Relaxed crystal structures

LiAlC (F-43m), relaxed in HSE06:
{"group": "F-43m", "cell": {"a": 4.879}, "sites": [["Li", "4a", 0, 0, 0], ["Al", "4b", 0.5, 0.5, 0.5], ["C", "4c", 0.25, 0.25, 0.25]]}

LiSiB (F-43m), relaxed in HSE06:
{"group": "F-43m", "cell": {"a": 5.089}, "sites": [["Li", "4a", 0, 0, 0], ["B", "4b", 0.5, 0.5, 0.5], ["Si", "4c", 0.25, 0.25, 0.25]]}

LiBC (F-43m), relaxed in HSE06:
{"group": "F-43m", "cell": {"a": 4.199}, "sites": [["Li", "4a", 0, 0, 0], ["B", "4b", 0.5, 0.5, 0.5], ["C", "4c", 0.25, 0.25, 0.25]]}
